Relaxed structures from a DFT study of the reaction BuPO3H2* → BuPO3H2 at a full inhibitor layer of butylphosphonic acid (bound by BuPO3H2 + OH* → PC4H10O3* + H2O; 4.5 per nm²) on hydroxylated monoclinic ZrO2(-111), with 4.5 bridging OH per nm²

They can include metastable forms and reference structures, such as a clean host or a free molecule. Learned potentials proposed many of the starting structures, and made any amorphous part.

A slab (C20H55O87P5Zr36), relaxed in r2SCAN+rVV10 with the first 45 atoms held:
203
Lattice="11.9703 0 0 -4.9808 11.1149 0 0 0 32.5" pbc="T T F"
H 0.136 2.003 6.001
H 6.455 5.707 6.001
H 0.808 9.414 6
H 7.439 2.711 6.131
H 1.79 6.416 6.131
H -3.862 10.115 6.135
O -0.314 2.757 6.399
O 6.005 6.461 6.4
O 0.357 10.167 6.4
O 7.946 3.331 6.665
O 2.297 7.037 6.664
O -3.355 10.739 6.665
O 10.665 0.424 7.316
O 5.014 4.129 7.315
O -0.636 7.834 7.316
O 4.149 0.677 7.63
O 8.146 0.699 7.563
Zr 9.684 2.355 7.648
O -1.501 4.382 7.631
O 2.496 4.404 7.561
Zr 4.033 6.059 7.648
O -3.155 8.109 7.562
O 4.819 8.087 7.63
Zr -1.617 9.764 7.648
Zr 3.741 2.632 8.046
Zr -1.91 6.337 8.046
Zr 4.411 10.042 8.046
Zr 6.226 0.108 8.101
Zr 0.575 3.813 8.1
Zr 6.894 7.518 8.101
O 1.751 2.014 8.175
O 8.07 5.719 8.178
O 2.42 9.424 8.178
Zr 0.501 0.4 8.405
Zr 6.821 4.106 8.405
Zr 1.17 7.811 8.405
O 5.89 2.14 8.743
O 0.24 5.845 8.743
O 6.559 9.55 8.743
O -0.659 2.231 9.026
O 5.661 5.936 9.027
O 0.01 9.641 9.027
O 8.57 3.07 9.241
O 2.919 6.775 9.241
O -2.731 10.48 9.241
O 3.811 3.031 9.97
O -1.851 6.717 9.991
O 4.462 10.428 9.985
O 6.679 0.186 10.316
O 1.018 3.914 10.311
O 7.349 7.593 10.322
O 0.237 0.307 10.541
O 6.571 4.019 10.541
O 0.909 7.732 10.534
Zr 5.574 2.032 10.855
Zr -0.121 5.759 10.89
Zr 6.208 9.451 10.87
O 4.917 7.867 11.03
O 4.254 0.475 11.061
O -1.406 4.158 11.061
Zr 6.061 6.041 11.14
Zr -0.261 2.332 11.154
Zr 2.97 7.269 11.244
Zr 0.39 9.749 11.163
Zr -2.683 10.96 11.24
Zr 8.624 3.516 11.268
O 9.766 1.712 11.44
O 4.097 5.472 11.422
O -1.556 9.15 11.413
Zr 2.78 3.894 11.534
Zr 8.437 0.148 11.604
Zr -2.84 7.557 11.603
O 1.826 1.881 11.799
O 8.129 5.554 11.87
O 2.43 9.278 11.875
O 7.311 1.978 12.106
O 1.673 5.729 12.081
O -3.987 9.386 12.077
O 4.559 3.003 12.388
O -1.117 6.618 12.487
O 5.13 10.23 12.46
O -0.147 2.832 13.174
O 6.139 6.475 13.191
O 0.422 10.151 13.234
O -2.346 11.084 13.422
O 8.922 3.623 13.461
O 3.351 7.451 13.511
O 2.458 3.761 13.637
O 8.12 0.011 13.719
O -3.205 7.491 13.703
O 0.144 0.198 13.841
Zr 1.56 1.758 13.937
Zr 7.9 5.428 13.979
Zr 2.116 9.178 13.995
O 0.881 7.578 14.139
Zr -3.658 9.511 14.244
Zr 4.549 3.303 14.337
Zr 2.044 5.758 14.297
O 5.684 1.456 14.378
O 6.56 3.877 14.412
Zr 5.253 10.826 14.441
Zr 7.65 2.031 14.459
Zr -1.107 7.09 14.555
Zr -1.291 3.617 14.676
O 0.182 5.078 14.669
Zr 5.053 7.244 14.709
O 6.401 8.926 14.691
O 9.74 1.682 14.845
Zr -0.701 11.039 14.776
O 4.112 5.33 14.863
O -2.316 5.458 15.015
O -1.641 9.097 14.966
O 3.301 1.805 15.058
O 3.917 9.146 15.346
O 6.993 6.358 15.696
O 0.535 2.019 15.795
O 1.26 9.845 15.836
O -3.486 10.788 16.051
O 7.44 0.885 16.297
O 2.013 6.358 16.342
H 3.865 9.161 16.311
O 11.015 0.075 16.544
P 0.461 0.682 16.602
O 8.123 3.414 16.571
O -0.468 6.962 16.633
O 4.909 0.466 16.814
O -1.37 3.605 16.846
P 1.37 11.07 16.805
O 5.076 7.126 16.955
P 6.399 6.402 17.113
H 6.882 4.301 17.189
P 0.789 6.377 17.261
H 9.91 1.136 17.41
H -0.181 4.41 17.432
P 9.289 3.207 17.532
O 6.228 4.933 17.629
H 7.475 8.338 17.837
O 0.549 4.941 17.854
H 8.542 6.944 17.931
O 9.465 1.74 18.063
H 3.944 10.564 18.09
H 3.01 0.798 18.249
C 7.53 7.294 18.171
C 0.867 1.068 18.312
H 0.933 2.158 18.376
H 1.559 8.263 18.394
C 1.824 10.702 18.499
H 3.248 9.058 18.648
C 1.213 7.29 18.729
H -2.849 10.465 18.661
C 2.157 0.433 18.826
C 3.217 10.144 18.786
H 0.015 0.758 18.925
H 9.532 5.131 18.858
H 6.729 0.585 18.952
C 9.026 4.174 19.03
H 1.03 10.108 18.958
H 7.957 4.384 19.064
H 2.067 6.769 19.171
H -0.705 8.082 19.253
H -0.595 2.857 19.694
C 7.241 7.183 19.666
C 0.05 7.433 19.709
H -0.424 6.455 19.849
H 5.743 10.063 19.843
H 6.2 7.454 19.858
H 7.349 6.144 19.989
H -2.767 7.83 20.241
H -3.956 9.114 20.202
C 3.651 10.488 20.208
H 4.506 0.443 20.328
H 8.702 0.462 20.283
C 2.36 0.723 20.308
C 9.464 3.562 20.362
H 2.403 1.807 20.46
H 8.987 2.585 20.48
C -1.003 3.418 20.536
H -0.533 4.405 20.493
C 8.164 8.069 20.493
C 4.975 9.853 20.594
H 4.872 8.769 20.666
H -1.395 10.102 20.701
C 3.622 0.069 20.85
H 1.487 0.371 20.871
H 2.872 10.175 20.913
H 0.86 8.993 20.966
C 0.452 7.982 21.078
H 9.067 4.195 21.165
H 2.419 7.072 21.318
H 5.336 10.217 21.558
H -0.454 8.091 21.684
C -0.645 2.721 21.84
C 1.452 7.108 21.824
H 3.755 0.256 21.918
H 10.919 1.705 21.861
H 1.087 6.081 21.911
H 0.436 2.648 21.972
C 7.948 7.913 21.991
H 8.146 6.887 22.311
H 6.918 8.153 22.266
H -3.363 8.573 22.558
H -1.054 3.257 22.7
H 1.628 7.487 22.833
